Relaxed surfaces of LiMoO2 (P-1)

Miller indices refer to the conventional cell with roughly a = 5.5 Å, b = 5.7 Å, c = 5.7 Å, alpha = 60.8°, beta = 74.5°, gamma = 75.2°. A slab's termination, or an adsorbate's site, needn't be the most stable one. Unless it was free, the lattice is the bulk crystal's, which may come from another functional.

A (232) slab (28 Li, 28 Mo and 56 O atoms), relaxed in r2SCAN with the first 41 atoms held:
112
Lattice="6.7732 0 0 -5.1184 12.6954 0 0 0 26.4229" pbc="T T F"
O 1.531 3.341 11.146
O -1.196 9.645 11.242
Li -0.604 2.714 11.387
Li -3.085 9.051 11.359
O 1.802 8.309 11.572
Mo 2.144 1.414 11.701
O 4.106 2.236 11.67
O -2.172 7.07 11.987
Mo -0.21 7.891 11.957
O 0.132 0.996 12.086
Li 5.019 0.254 12.299
Li 2.538 6.591 12.271
O -1.989 12.355 12.416
O 0.403 5.965 12.512
Mo -4.011 11.925 12.638
Mo -1.597 5.151 12.728
O 0.762 11.112 12.855
O 3.154 4.721 12.951
Li 1.264 4.127 13.068
Li -1.373 10.485 13.095
O -0.622 3.385 13.281
Mo 1.375 9.185 13.409
O -3.436 10.007 13.379
O 2.177 2.145 13.696
Mo 4.139 2.967 13.665
O -0.637 8.767 13.794
Li 0.114 1.666 13.979
Li -2.523 8.025 14.007
O 2.361 7.431 14.124
O 4.752 1.04 14.22
Mo 0.339 7.001 14.347
Mo 2.752 0.226 14.436
O -1.661 6.187 14.563
O -4.388 12.491 14.659
Li 2.977 5.561 14.804
Li 0.495 11.897 14.776
O -1.391 11.155 14.989
Mo -1.048 4.26 15.118
O 0.914 5.082 15.087
O 1.408 9.916 15.404
Mo -3.403 10.737 15.374
O 1.835 1.445 7.364
O -1.017 7.95 7.476
O 2.006 11.653 7.536
Li -2.092 12.666 7.707
O 4.881 0.327 7.758
Mo 0.083 0.842 7.806
O 2.099 6.755 7.826
Mo -2.739 7.105 7.84
Li 0.208 6.489 7.862
O -1.807 5.39 8.157
Mo 0.264 11.21 8.533
O 1.065 4.196 8.587
Mo 2.908 4.991 8.596
O -1.734 10.805 8.61
Li -3.683 10.345 8.749
Li -0.858 3.835 8.844
O 1.206 9.416 9.013
O 3.546 3.103 9.116
Mo -0.796 9.113 9.201
Mo 1.578 2.265 9.254
Li 4.394 1.338 9.435
O -2.858 8.254 9.407
O -0.482 1.898 9.462
Li 1.787 7.658 9.621
O 2.52 0.499 9.867
O -0.244 7.112 9.975
Mo -2.167 6.29 10.065
Mo 0.471 0.147 10.266
O 2.563 5.911 10.38
O 0.125 12.036 10.39
Li -1.869 11.534 10.528
Li 0.688 5.155 10.574
O -1.213 4.548 10.712
O -3.985 10.908 10.757
Mo 3.522 4.113 10.942
Mo 0.815 10.054 10.975
O 3.718 3.843 15.509
Li 1.79 3.146 15.691
Li -0.685 9.434 15.682
O -0.058 2.471 15.798
O -2.697 8.816 15.849
Mo 4.677 2.079 16.063
O 2.692 1.284 16.245
Mo 2.072 8.06 16.155
O 0.02 7.614 16.332
Li 0.588 0.633 16.521
Li -1.902 6.948 16.541
O 3.012 6.26 16.748
O 5.364 0.036 16.813
Mo -1.8 12.016 16.86
Mo 1 5.917 17.126
O -1.026 5.159 17.289
Li 1.021 10.881 17.27
O -3.83 11.582 17.256
Li 3.494 4.518 17.365
O 1.47 4.051 17.626
O -0.894 10.272 17.556
Mo -0.495 3.19 17.746
Mo -2.859 9.731 17.704
Li 2.304 2.134 18.117
O 4.287 2.934 18.106
Li -0.365 8.523 18.2
O 0.434 1.383 18.297
Mo 2.519 7.52 18.376
O -2.198 7.86 18.381
Mo 5.158 1.203 18.474
O 3.345 0.367 18.699
O 0.653 6.927 18.83
Li -1.181 6.381 18.903
Li -3.623 12.651 18.923
O 2.689 9.498 19.118

A (-121) slab (24 Li, 24 Mo and 48 O atoms), relaxed in r2SCAN with the first 35 atoms held:
96
Lattice="7.8823 0 0 2.6661 8.4939 0 0 0 27.5577" pbc="T T F"
Mo 7.82 2.198 11.491
O 6.854 0.333 11.679
O 4.261 4.688 11.811
Li 2.95 2.85 11.948
Li 8.288 7.154 11.926
O 6.977 5.316 12.063
O 1.718 1.177 12.195
Mo 3.418 7.806 12.383
O 4.628 1.911 12.623
Mo 5.896 3.559 12.572
O 1.984 6.268 12.738
Li 8.757 4.57 12.979
Li 3.561 0.275 13.089
O 5.117 7.071 13.33
O 7.69 2.934 13.445
Mo 6.422 1.286 13.496
Mo 3.683 5.533 13.685
O 2.718 3.668 13.873
O 8.007 8.023 14.005
Li 1.485 1.995 14.12
Li 6.696 6.185 14.142
O 0.174 0.157 14.257
O 5.464 4.512 14.389
Mo 4.498 2.647 14.577
O 8.374 5.246 14.818
Mo 9.642 6.894 14.767
O 3.064 1.109 14.932
Li 4.621 7.905 15.174
Li 7.306 3.609 15.283
O 6.197 1.912 15.525
O 3.553 6.268 15.639
Mo 2.285 4.621 15.69
Mo 4.763 0.374 15.879
O 6.464 7.003 16.067
O 1.205 2.864 16.199
O 4.547 1.306 6.638
Li 0.734 0.093 7.531
O 2.009 2.071 7.559
Li 6.385 4.996 7.601
O 7.446 6.48 7.554
O 2.313 7.027 7.878
Mo 3.7 1.058 8.085
O 7.663 3.752 8.211
Mo 9.026 5.537 8.26
O 5.063 8.033 8.313
Li 3.843 6.292 8.669
Li 6.684 1.977 8.826
O 5.364 0.501 9.081
Mo 1.579 3.177 9.054
O 2.896 4.652 9.051
Mo 6.791 7.357 9.259
O 5.767 5.466 9.453
O 0.491 1.345 9.634
Li 9.72 7.995 9.597
O 3.281 2.062 9.814
Li 4.462 3.934 9.937
O 8.555 6.308 10.044
Mo 7.553 4.45 10.174
Mo 2.142 0.23 10.371
O 3.551 7.077 10.45
O 6.116 2.94 10.524
Li 5.04 1.212 10.829
Li 2.476 5.421 10.901
O 1.374 3.72 11.118
O 6.605 8.092 11.246
Mo 5.351 6.452 11.289
Li 7.785 1.008 16.315
Li 5.244 5.308 16.306
O 3.924 3.495 16.455
O 9.209 7.846 16.571
Mo 8.222 5.977 16.775
O 1.55 0.089 17.041
Mo 2.849 1.705 16.957
O 6.817 4.394 17.082
Li 5.771 2.68 17.437
Li 3.198 6.897 17.501
O 2.061 5.236 17.718
O 4.62 1.069 17.851
Mo 6.004 7.956 17.964
Mo 8.556 3.731 18.063
O 7.495 1.847 18.329
Li 6.388 0.015 18.422
Li 3.766 4.233 18.374
O 4.822 6 18.374
O 7.688 6.872 18.611
O 2.422 2.718 18.74
Mo 1.372 0.869 19.026
Mo 6.574 5.106 19.112
O 5.424 3.307 19.273
O 2.826 7.603 19.29
Li 9.348 6.227 19.525
Li 4.051 1.986 19.575
O 3.151 0.269 19.986
Mo 7.271 2.993 20.037
O 8.388 4.57 20.033
Mo 4.682 7.189 20.011

A (101) slab (12 Li, 12 Mo and 24 O atoms), relaxed in r2SCAN with the first 20 atoms held:
48
Lattice="5.6507 0 0 1.387 6.6296 0 0 0 26.1749" pbc="T T F"
Mo 4.295 2.148 10.969
Mo 1.252 2.163 11.042
O 4.204 4.223 11.212
O 1.306 4.218 11.357
Li 4.124 6.166 11.819
Li 1.368 6.135 11.863
O 2.8 1.454 12.326
O 5.552 1.45 12.471
Mo 2.853 3.509 12.641
Mo 5.461 3.524 12.714
O 2.767 5.57 13.313
O 5.533 5.514 13.464
Li 4.135 0.994 13.8
Li 1.369 1.124 13.803
O 1.358 3.234 14.14
O 4.124 3.178 14.291
Mo 1.43 5.224 14.89
Mo 4.038 5.239 14.963
O 5.603 0.668 15.133
O 2.704 0.664 15.278
O 1.371 0.978 7.606
O 4.193 0.977 7.618
Li 1.376 2.844 8.18
Li 4.181 2.858 8.168
O 1.359 4.965 8.452
O 4.163 5.002 8.478
Mo 2.775 0.141 8.719
Mo 5.616 0.102 8.689
O 5.61 2.504 9.43
O 2.769 2.413 9.556
Li 2.758 4.439 9.82
Li 5.596 4.492 9.798
O 1.33 0.175 10.233
O 4.234 0.166 10.216
Li 5.588 2.631 15.668
Li 2.586 2.622 15.851
O 5.559 4.534 16.173
O 2.731 4.552 16.372
Mo 5.667 6.541 16.613
Mo 2.579 6.626 16.628
O 1.033 2.063 17.336
Li 5.806 3.984 17.99
O 4.116 6.484 18.022
O 1.322 5.794 18.188
Li 3.088 4.798 18.407
Mo 3.604 1.641 18.675
Mo 5.695 1.064 18.758
O 4.136 3.409 18.845

A (1-10) slab (16 Li, 16 Mo and 32 O atoms), relaxed in r2SCAN with the first 22 atoms held:
64
Lattice="5.7094 0 0 1.4908 7.7401 0 0 0 27.8358" pbc="T T F"
O 2.2 4.313 11.644
O 5.091 4.13 11.983
Li 3.665 2.696 12.237
Li 0.837 2.763 12.195
O 2.254 1.36 12.637
O 5.04 1.176 12.664
Mo 5 7.398 12.913
Mo 2.396 7.629 13.221
O 3.651 5.928 13.497
O 6.575 6.111 13.47
Li 5.067 4.525 13.939
Li 2.239 4.592 13.897
O 0.814 3.157 14.151
O 3.705 2.974 14.49
Mo 2.083 1.622 14.749
Mo 5.284 1.569 14.709
O 3.662 0.217 14.968
O 0.843 0.034 15.307
Li 3.79 6.406 15.52
Li 6.618 6.34 15.561
O 2.282 4.82 15.989
O 5.206 5.004 15.962
Li 6.27 4.705 7.391
O 2.065 3.554 7.471
O 5.026 3.371 7.771
Mo 0.917 2.065 8.216
Mo 3.356 2.131 8.164
O 4.969 0.775 8.375
O 2.119 0.499 8.741
Li 5.135 7.127 8.884
Li 2.308 6.897 9.034
O 6.47 5.478 9.25
O 3.561 5.28 9.375
Mo 2.056 3.813 9.587
Mo 5.133 3.973 9.879
O 0.727 2.296 10.244
O 3.568 2.443 10.172
Li 5 0.949 10.521
Li 2.132 0.875 10.63
O 5.069 7.251 10.842
O 2.235 7.062 11.172
Mo 3.825 5.667 11.391
Mo 6.327 5.717 11.414
Mo 0.766 3.316 16.245
Mo 3.911 3.506 16.526
O 5.156 1.822 16.835
O 2.353 2.016 16.788
Li 0.877 0.505 17.191
Li 3.727 0.469 17.156
O 3.727 6.817 17.495
O 6.583 6.697 17.59
Mo 5.005 5.256 18.043
Mo 2.48 5.257 18.115
O 0.898 3.865 18.379
O 3.777 3.693 18.619
Li 2.402 2.118 18.779
Li 5.079 2.077 18.82
O 0.91 0.851 19.22
O 3.754 0.642 19.281
Mo 3.733 6.999 19.528
Mo 6.907 7.029 19.518
O 5.351 5.826 20.148
O 2.433 5.527 20.212
Li 0.894 4.422 20.267

A (21-2) slab (32 Li, 32 Mo and 64 O atoms), relaxed in r2SCAN with the first 48 atoms held:
128
Lattice="8.9025 0 0 -1.0086 11.1829 0 0 0 26.522" pbc="T T F"
O 3.21 3.159 11.161
Mo 3.872 5.143 11.201
O 7.397 9.009 11.32
Li 2.68 1.245 11.362
Li 6.652 6.867 11.436
O 5.941 4.888 11.521
Mo 0.494 8.411 11.717
O 1.024 10.48 11.715
O 4.631 0.902 11.855
Mo 5.161 2.97 11.854
O -0.285 6.494 12.05
Li 7.906 4.515 12.135
Li 2.976 10.136 12.208
O 7.161 2.373 12.251
Mo 1.783 6.239 12.369
O 2.446 8.223 12.41
O 4.857 9.577 12.637
Mo 6.528 0.378 12.677
O 1.15 4.245 12.796
Li 4.327 7.664 12.838
Li 0.405 2.103 12.911
O 8.597 0.124 12.997
Mo 3.15 3.647 13.193
O 3.68 5.715 13.191
O 6.279 7.32 13.331
Mo 6.809 9.389 13.329
O 2.371 1.729 13.525
Li 0.651 10.933 13.611
Li 5.632 5.372 13.684
O -0.094 8.791 13.726
Mo 4.439 1.475 13.845
O 5.102 3.459 13.885
O 7.513 4.813 14.112
Mo 8.176 6.797 14.153
Li 6.983 2.9 14.314
O 2.798 10.663 14.271
Li 2.053 8.521 14.387
O 1.342 6.542 14.472
O 6.336 0.951 14.667
Mo 4.798 10.066 14.668
O 0.032 2.556 14.807
Mo 0.562 4.625 14.805
O 4.018 8.148 15.001
Li 3.307 6.169 15.086
Li 8.288 0.608 15.16
O 2.563 4.027 15.202
Mo 6.087 7.893 15.321
O 6.749 9.877 15.361
O 1.954 9.304 6.893
Mo 2.284 11.073 7.471
O 6.67 3.894 7.576
Li 1.225 7.368 7.723
Li 6.154 1.945 7.847
O 0.401 5.401 7.908
O 5.211 0.181 8.033
O 8.074 1.641 8.141
Mo 3.524 9.246 8.218
Mo 8.478 3.778 8.275
O 3.157 7.213 8.342
Li 2.249 5.014 8.513
Li 6.119 10.675 8.457
O 1.518 3.076 8.635
O 5.44 8.764 8.683
Mo 5.106 6.659 8.925
O -0.769 10.34 8.947
Mo 0.986 1.112 8.972
O 4.27 4.76 9.091
Li 3.439 2.864 9.242
O 3.017 0.871 9.3
Li 7.488 8.477 9.258
Mo 6.318 4.61 9.416
O 7.007 6.566 9.35
O 0.593 7.971 9.62
Mo 1.245 10 9.697
Li -0.02 6.092 9.777
Li 5.008 0.55 9.935
O 5.789 2.602 9.851
Mo 7.811 2.045 10.217
O 8.288 4.138 10.247
O 3.327 9.704 10.214
O 1.986 5.666 10.383
Mo 2.516 7.754 10.387
O 6.992 0.101 10.534
Li 5.264 9.329 10.647
Li 1.319 3.697 10.704
O 4.521 7.14 10.792
Mo -0.896 11.011 10.901
O 0.84 1.767 10.967
O 1.226 0.086 15.555
Mo 1.952 2.025 15.621
O 5.438 5.896 15.73
Li -0.263 9.339 15.818
Li 4.695 3.707 15.875
O 3.975 1.752 15.988
Mo 7.443 5.282 16.135
O 7.973 7.37 16.139
O 6.632 3.332 16.308
O 1.671 8.898 16.275
Mo 2.148 10.991 16.305
Li 5.959 1.303 16.587
Li 1.076 6.944 16.745
O 4.17 10.434 16.671
Mo -0.189 3.036 16.824
O 0.463 5.064 16.902
Mo 3.641 8.426 17.106
O 7.95 0.982 17.222
O 2.952 6.47 17.172
Li 2.471 4.558 17.264
Li 6.52 10.172 17.28
O 5.689 8.276 17.431
Mo 1.079 0.741 17.55
O 1.826 2.696 17.575
Mo 4.853 6.377 17.597
O 4.519 4.272 17.839
O -0.461 9.96 17.887
Li 7.711 8.021 18.009
Li 3.84 2.36 18.065
O 6.802 5.823 18.18
Mo 1.481 9.258 18.247
Mo 6.435 3.79 18.304
O 2.894 0.212 18.381
O 5.756 1.672 18.489
O 0.655 7.635 18.614
Li 3.805 11.091 18.675
Li -0.168 5.667 18.799
O 3.289 9.141 18.946
Mo 7.675 1.963 19.051
O 8.005 3.732 19.629

A (-121) slab (24 Li, 24 Mo and 48 O atoms), relaxed in r2SCAN with the first 36 atoms held:
96
Lattice="7.8823 0 0 2.6661 8.4939 0 0 0 27.6948" pbc="T T F"
Mo 3.808 1.136 11.438
Mo 8.952 5.384 11.628
O 7.685 3.736 11.679
O 5.041 8.092 11.793
Li 3.931 6.395 12.035
Li 6.617 2.099 12.144
O 5.508 0.402 12.385
O 2.864 4.758 12.5
Mo 1.596 3.11 12.551
Mo 6.74 7.358 12.74
O 5.774 5.493 12.928
O 0.515 1.353 13.06
Li 4.542 3.819 13.176
Li 9.752 8.009 13.197
O 3.231 1.981 13.313
O 8.52 6.336 13.445
Mo 7.554 4.471 13.633
Mo 2.15 0.224 13.822
O 3.548 7.071 13.873
O 6.121 2.933 13.987
Li 5.011 1.236 14.229
Li 2.481 5.434 14.338
O 1.371 3.736 14.58
Mo 5.342 6.445 14.745
O 6.61 8.093 14.694
Mo 7.82 2.198 14.934
O 6.854 0.333 15.122
O 4.261 4.688 15.254
Li 2.95 2.85 15.392
Li 8.288 7.154 15.37
O 6.977 5.316 15.507
O 1.718 1.177 15.639
Mo 3.418 7.806 15.827
Mo 5.896 3.559 16.016
O 4.628 1.911 16.067
O 1.984 6.268 16.182
O 3.058 5.539 7.443
O 5.587 1.346 7.51
Li 7.194 8.032 7.733
Li 1.874 3.661 7.836
O 5.913 6.382 8.019
O 8.474 2.118 8.11
Mo 7.153 0.815 8.431
Mo 4.655 5.092 8.371
O 8.896 7.371 8.549
O 3.593 3.193 8.689
Li 2.132 1.288 8.921
Li 7.499 5.665 8.935
O 6.152 3.892 9.098
O 3.58 8.104 9.122
Mo 2.736 6.31 9.262
Mo 5.219 2.082 9.402
O 3.944 0.385 9.458
O 9.186 4.768 9.567
Li 7.926 3.146 9.716
Li 5.393 7.38 9.787
O 4.44 5.673 10.297
O 7.011 1.443 10.354
Mo 8.409 8.28 10.366
Mo 3.043 4.069 10.509
O 2.065 2.184 10.755
O 7.341 6.507 10.869
Li 0.766 0.462 11.006
Li 6.008 4.649 11.003
O 10.012 7.146 11.154
O 4.737 3.02 11.256
Li 8.788 4.542 16.446
Li 3.628 0.197 16.556
O 5.106 7.027 16.792
O 7.679 2.934 16.886
Mo 6.385 1.282 16.955
Mo 3.64 5.511 17.167
O 2.714 3.668 17.3
O 8.062 7.965 17.303
Li 1.466 1.954 17.639
Li 6.727 6.143 17.577
O 0.168 0.187 17.71
O 5.42 4.455 17.845
Mo 4.424 2.583 18.056
Mo 9.682 6.958 18.129
O 8.324 5.271 18.295
O 3.011 0.919 18.395
Li 7.412 3.466 18.718
Li 4.894 7.62 18.696
O 6.144 1.922 18.971
O 3.537 6.276 19.091
Mo 2.171 4.554 19.276
Mo 4.707 0.448 19.486
O 1.154 2.736 19.563
Li 7.718 1.139 19.69
O 6.488 6.78 19.697
Li 5.065 5.297 19.767
O 3.941 3.655 19.977
Mo 8.386 6.245 20.027
O 9.26 7.936 20.068
Mo 3.127 1.893 20.176

A (1-11) slab (20 Li, 20 Mo and 40 O atoms), relaxed in r2SCAN:
80
Lattice="6.7732 0 0 2.0353 8.5769 0 0 0 27.4814" pbc="T T F"
O 4.463 0.991 7.31
O 2.222 5.185 7.471
Li 4.318 5.434 8.049
Mo 6.293 7.911 8.15
Li 6.518 1.006 8.237
Mo 2.119 3.433 8.322
O 1.611 1.414 8.618
O 6.241 5.753 8.655
O 4.043 3.553 8.761
O 8.214 7.725 8.836
Mo 3.646 1.469 9.121
Mo 1.439 5.686 9.286
Li 3.527 8.063 9.433
Li 5.841 3.84 9.525
O 3.477 6.058 9.795
O 5.653 1.65 9.937
O 1.018 3.754 10.014
O 5.521 8.16 10.016
Mo 3.04 4.153 10.538
Li 5.378 6.215 10.502
Li 0.992 1.853 10.55
Mo 7.589 8.303 10.806
O 3.062 2.091 11.088
O 7.226 6.251 11.2
O 2.842 8.501 11.249
O 4.991 4.098 11.343
Mo 2.477 6.436 11.61
Mo 5.021 2.034 11.896
Li 7.095 4.36 11.879
Li 4.728 8.555 11.908
O 7.029 2.392 12.349
O 2.404 4.52 12.482
O 4.482 6.577 12.458
O 4.587 0.141 12.617
Mo 6.602 0.481 13.065
Li 2.149 2.511 13.091
Li 6.589 6.758 13.075
Mo 4.412 4.663 13.324
O 1.896 7.007 13.606
O 4.033 2.6 13.703
O 6.43 4.841 13.778
O 1.794 0.434 13.875
Mo 6.051 2.778 14.158
Li 3.875 0.683 14.407
Li 1.541 4.93 14.39
Mo 3.861 6.96 14.417
O 5.876 7.3 14.864
O 5.981 0.864 15.023
O 1.286 2.921 14.999
O 3.434 5.049 15.132
Li 3.368 3.081 15.603
Mo 5.442 5.407 15.585
Li 7.77 7.463 15.573
Mo 1.213 1.005 15.871
O 5.472 3.343 16.139
O 2.883 7.517 16.232
O 3.237 1.19 16.281
O 7.401 5.35 16.394
Mo 4.909 7.715 16.676
Mo 7.424 3.288 16.943
Li 2.698 5.588 16.931
Li 5.085 1.226 16.979
O 2.672 3.687 17.467
O 4.811 5.791 17.545
O 6.978 7.858 17.466
O 6.986 1.382 17.687
Li 4.623 3.601 17.957
Li 2.198 7.955 18.048
Mo 2.251 1.755 18.195
Mo 6.818 5.972 18.36
O 4.285 8.293 18.645
O 6.42 3.888 18.721
O 4.222 1.688 18.826
O 2.079 6.027 18.864
Mo 1.571 4.008 19.159
Li 3.946 6.435 19.244
Mo 6.206 8.106 19.332
Li 6.145 2.007 19.432
O 1.468 2.256 20.01
O 6.001 6.45 20.171

A (11-1) slab (20 Li, 20 Mo and 40 O atoms), relaxed in r2SCAN:
80
Lattice="6.789 0 0 -2.1603 8.6364 0 0 0 27.3312" pbc="T T F"
O 1.39 5.441 7.463
O 5.67 1.257 7.556
Li 0.823 0.968 8.05
Li 3.272 5.261 8.104
Mo 5.695 3.035 8.332
Mo 1.19 7.256 8.316
O 2.824 0.538 8.494
O 3.163 7.127 8.634
O 0.848 2.857 8.682
O 5.166 5.009 8.673
Mo 0.385 4.895 9.066
Li 2.593 2.352 9.217
Mo 4.864 0.466 9.272
Li 4.966 6.864 9.438
O 4.365 2.596 9.685
O 0.194 0.289 9.784
O 2.268 4.806 10.024
O 0.159 6.853 9.984
Li 4.34 4.47 10.499
Mo 2.252 6.858 10.522
Li 2.06 0.134 10.561
Mo 0.043 2.273 10.617
O 2.014 2.092 11.119
O -0.289 4.319 11.106
O 3.952 0.132 11.193
O 4.177 6.539 11.236
Mo 3.84 8.603 11.568
Li 3.918 2.045 11.714
Li -0.549 6.24 11.789
Mo 1.613 4.004 11.856
O 3.691 3.986 12.317
O 1.567 6.086 12.354
O 5.846 1.861 12.46
O -1.002 8.42 12.46
Mo 1.153 1.831 13.003
Li 5.616 3.803 13.016
Li 1.171 8.204 13.084
Mo 3.528 5.914 13.211
O -1.219 5.745 13.616
O 3.2 7.973 13.556
O 0.708 3.734 13.715
O 3.077 1.506 13.775
Mo 2.75 3.565 14.12
Li 5.107 1.275 14.247
Li 0.662 5.676 14.315
Mo -1.665 7.648 14.328
O 0.49 1.059 14.871
O 0.431 7.618 14.871
O 4.71 3.394 14.977
O 2.587 5.493 15.015
Li 0.038 3.239 15.542
Mo 4.665 5.476 15.475
Li 2.36 7.434 15.617
Mo 2.438 0.877 15.763
O 4.486 0.711 16.138
O 2.1 2.941 16.095
O -0.223 5.161 16.225
O 4.264 7.387 16.212
Mo -0.555 7.207 16.714
Li 6.378 0.709 16.77
Mo 4.025 2.621 16.809
Li 1.938 5.01 16.832
O 6.119 2.627 17.347
O 4.01 4.674 17.307
O 1.455 0.555 17.548
O 1.912 6.883 17.646
Li 1.312 2.616 17.893
Mo 3.574 0.377 18.06
Li 3.685 7.128 18.114
Mo -0.896 4.584 18.265
O -1.359 6.623 18.649
O 3.115 2.353 18.697
O 1.111 4.47 18.658
O 5.614 0.305 18.837
Mo 5.087 2.223 19.015
Mo 0.583 6.445 18.999
Li 3.006 4.219 19.227
Li -1.334 8.512 19.282
O 0.608 8.222 19.775
O 4.888 4.039 19.868
